Relaxed structures from a DFT study of rutile TiO2 with 2 Ga for Ti and 1 O vacancy in 8 formula units; lowest arrangement found, (101) film clamped to the lattice of SnO2

They can include metastable forms, forms that only their symmetry keeps from distorting, and reference structures, such as a clean host or a free molecule. Many lattices were held, and may come from another functional. Learned potentials proposed many of the starting structures, and made any amorphous part.

A crystal, started in the rutile structure (2 Ga, 15 O and 6 Ti atoms), loosely relaxed in PBEsol while clamped as a (101) film:
23
Lattice="4.7754 4.8957 -0.2278 4.6147 -4.6461 -0.2459 -4.5598 -0.2259 -5.6991" pbc="T T T"
O 1.52 1.384 -5.976
Ga 4.243 -0.192 -5.935
O -1.363 -1.66 -5.826
Ti 0.125 -0.021 -5.835
O -1.459 2.925 -5.821
Ti 2.349 2.429 -4.724
O 1.013 -0.981 -4.48
O -0.858 0.762 -4.469
O 3.713 0.935 -4.51
O 0.995 3.838 -4.544
Ga 2.484 -2.325 -4.409
O 3.335 3.389 -3.155
O 1.493 -3.376 -3.071
Ti 4.903 0.254 -3.133
O 3.43 -1.505 -3.005
O 1.453 1.499 -2.994
Ti 0.216 0.022 -2.866
Ti 2.513 2.566 -1.855
Ti 2.51 -2.288 -1.666
O 1.041 -1.056 -1.724
O 5.635 -0.808 -1.741
O 3.82 1.013 -1.716
O 3.82 -3.873 -1.568

A crystal, started in the rutile structure (2 Ga, 15 O and 6 Ti atoms), relaxed in PBEsol while clamped as a (101) film:
23
Lattice="4.8091 4.8824 -0.2474 4.6484 -4.6594 -0.2656 -4.6609 -0.1861 -5.6403" pbc="T T T"
O 3.114 -1.656 -6.054
Ga 4.456 -0.299 -6.135
O 1.467 1.415 -5.954
Ti 0.05 0.09 -5.887
O -1.446 -1.618 -5.781
Ti 2.482 2.318 -4.69
O 3.76 0.92 -4.606
O 0.971 3.827 -4.464
Ga 2.492 -2.27 -4.392
O 0.956 -0.935 -4.415
O -0.889 0.828 -4.41
Ti 4.974 0.189 -3.255
O 3.34 3.375 -3.158
O 1.438 -3.312 -3.081
O 3.336 -1.402 -2.965
O 1.483 1.483 -2.984
Ti 0.25 0.012 -2.939
O 5.65 -0.788 -1.772
Ti 2.515 2.575 -1.846
O 3.826 1.037 -1.7
O 3.763 -3.796 -1.623
Ti 2.509 -2.332 -1.648
O 0.871 -0.957 -1.504

A crystal, started in the rutile structure (2 Ga, 15 O and 6 Ti atoms), relaxed in r2SCAN+rVV10 while clamped as a (101) film:
23
Lattice="4.7793 4.8478 -0.229 4.628 -4.6472 -0.247 -4.6283 -0.1615 -5.6716" pbc="T T T"
O 3.122 -1.634 -6.054
Ga 4.45 -0.275 -6.119
O 1.474 1.417 -5.969
Ti 0.012 0.049 -5.885
O -1.41 -1.577 -5.804
Ti 2.442 2.31 -4.693
O 3.761 0.918 -4.61
O 0.984 3.816 -4.476
Ga 2.477 -2.249 -4.402
O 0.958 -0.931 -4.425
O -0.897 0.835 -4.425
Ti 4.933 0.181 -3.233
O 1.437 -3.29 -3.073
O 3.343 3.368 -3.14
O 3.326 -1.396 -2.975
O 1.48 1.481 -3.009
Ti 0.237 0.014 -2.93
O 5.625 -0.811 -1.754
Ti 2.509 2.567 -1.833
O 3.799 1.015 -1.684
O 3.765 -3.775 -1.608
Ti 2.494 -2.319 -1.645
O 0.888 -0.938 -1.497

A crystal, started in the rutile structure (2 Ga, 15 O and 6 Ti atoms), relaxed in LDA while clamped as a (101) film:
23
Lattice="4.752 4.8294 -0.2529 4.5994 -4.62 -0.269 -4.5885 -0.1724 -5.5859" pbc="T T T"
Ga 4.432 -0.284 -6.085
O 3.115 -1.638 -6.002
O 1.474 1.403 -5.92
Ti 0.054 0.032 -5.838
O -1.391 -1.576 -5.726
Ti 2.436 2.311 -4.657
O 3.734 0.909 -4.574
Ga 2.485 -2.25 -4.359
O 0.968 -0.928 -4.38
O -0.876 0.821 -4.37
O 0.985 3.785 -4.427
Ti 4.897 0.185 -3.225
O 3.33 3.359 -3.131
O 1.432 -3.278 -3.049
O 1.475 1.478 -2.982
O 3.323 -1.379 -2.946
Ti 0.232 0.023 -2.91
Ti 2.504 2.55 -1.833
O 5.59 -0.798 -1.745
O 3.785 1.02 -1.701
O 3.74 -3.758 -1.618
Ti 2.464 -2.299 -1.641
O 0.883 -0.95 -1.488
